Relaxed surfaces of TiMn2Si (Fm-3m)

Miller indices refer to the conventional cell with roughly a = 5.8 Å. A slab's termination, or an adsorbate's site, needn't be the most stable one. Unless it was free, the lattice is the bulk crystal's, which may come from another functional.

A (100) slab (8 Mn, 4 Si and 4 Ti atoms, net moment 12.3 μB), relaxed in r2SCAN with the first 8 atoms held:
16
Lattice="4.066 0 0 0 4.066 0 0 0 24.7627" pbc="T T F"
Si 0 0 10.225
Ti 2.033 2.033 10.225
Mn 2.033 0 11.663
Mn 0 2.033 11.663
Ti 0 0 13.1
Si 2.033 2.033 13.1
Mn 2.033 0 14.538
Mn 0 2.033 14.538
Ti 0 0 7.389
Si 2.033 2.033 7.541
Mn 2.033 0 8.777
Mn 0 2.033 8.777
Si 0 0 15.991
Ti 2.033 2.033 16.018
Mn 2.033 0 17.68
Mn 0 2.033 17.68

A (110) slab (12 Mn, 6 Si and 6 Ti atoms, net moment 17.3 μB), relaxed in r2SCAN:
24
Lattice="4.066 0 0 0 5.7501 0 0 0 24.8649" pbc="T T F"
Mn 2.033 1.395 7.331
Ti 0 2.875 7.296
Mn 2.033 4.355 7.331
Si 0 0 7.393
Ti 2.033 0 9.412
Mn 0 1.467 9.367
Si 2.033 2.875 9.4
Mn 0 4.283 9.367
Si 0 0 11.414
Mn 2.033 1.442 11.427
Ti 0 2.875 11.42
Mn 2.033 4.308 11.427
Ti 2.033 0 13.445
Mn 0 1.433 13.438
Mn 0 4.317 13.438
Si 2.033 2.875 13.451
Si 0 0 15.465
Mn 2.033 1.408 15.498
Ti 0 2.875 15.453
Mn 2.033 4.342 15.498
Mn 0 1.48 17.534
Si 2.033 2.875 17.472
Mn 0 4.27 17.534
Ti 2.033 0 17.569

A (111) slab (8 Mn, 4 Si and 4 Ti atoms, net moment 11.8 μB), relaxed in r2SCAN with the first 6 atoms held:
16
Lattice="4.066 0 0 -2.033 3.5212 0 0 0 27.1494" pbc="T T F"
Mn 0 0 11.5
Si 0 2.347 12.33
Mn 2.033 1.174 13.16
Ti 0 0 13.99
Mn 0 2.347 14.82
Si 2.033 1.174 15.65
Ti 0 2.347 7.319
Mn 2.033 1.174 8.261
Si 0 0 8.969
Mn 0 2.347 9.768
Ti 2.033 1.174 10.69
Mn 0 0 16.459
Ti 0 2.347 17.287
Mn 2.033 1.174 18.259
Si 0 0 18.868
Mn 0 2.347 19.776

A (331) slab (32 Mn, 16 Si and 16 Ti atoms, net moment 51.5 μB), relaxed in r2SCAN:
64
Lattice="4.066 0 0 0 17.7231 0 0 0 25.2534" pbc="T T F"
Ti 0 3.255 7.465
Mn 2.033 1.401 7.631
Mn 0 10.29 7.692
Si 0 0.039 8.071
Si 2.033 8.824 8.113
Mn 2.033 16.358 8.208
Mn 0 7.412 8.277
Ti 2.033 5.956 8.604
Ti 0 14.904 8.622
Mn 2.033 13.395 8.857
Mn 0 4.688 9.147
Si 2.033 3.291 9.401
Si 0 12.09 9.431
Mn 0 1.96 9.548
Mn 2.033 10.739 9.59
Ti 2.033 0.496 9.974
Ti 0 9.311 10.015
Mn 2.033 7.895 10.337
Mn 0 16.753 10.264
Si 2.033 15.38 10.606
Si 0 6.551 10.711
Mn 0 14.009 10.919
Mn 2.033 5.163 10.995
Ti 2.033 12.575 11.314
Ti 0 3.713 11.376
Mn 2.033 2.34 11.625
Mn 0 11.171 11.643
Si 0 0.951 11.924
Si 2.033 9.809 11.998
Mn 2.033 17.25 12.239
Mn 0 8.394 12.33
Ti 0 15.853 12.577
Ti 2.033 7 12.677
Mn 2.033 14.46 12.923
Mn 0 5.603 13.014
Si 2.033 4.179 13.329
Si 0 13.045 13.255
Mn 0 2.79 13.628
Mn 2.033 11.683 13.611
Ti 2.033 1.418 13.877
Ti 0 10.279 13.939
Mn 2.033 8.844 14.334
Mn 0 17.691 14.259
Si 2.033 16.302 14.543
Si 0 7.473 14.648
Mn 0 14.958 14.916
Mn 2.033 6.101 14.989
Ti 2.033 13.542 15.238
Ti 0 4.634 15.28
Mn 2.033 3.17 15.705
Mn 0 12.114 15.663
Si 2.033 10.763 15.822
Si 0 1.839 15.853
Mn 2.033 0.442 16.106
Mn 0 9.459 16.397
Ti 2.033 7.95 16.631
Ti 0 16.898 16.649
Mn 0 6.496 17.045
Mn 2.033 15.441 16.977
Si 0 14.029 17.141
Si 2.033 5.092 17.183
Mn 0 3.729 17.623
Mn 2.033 12.563 17.562
Ti 2.033 1.875 17.788
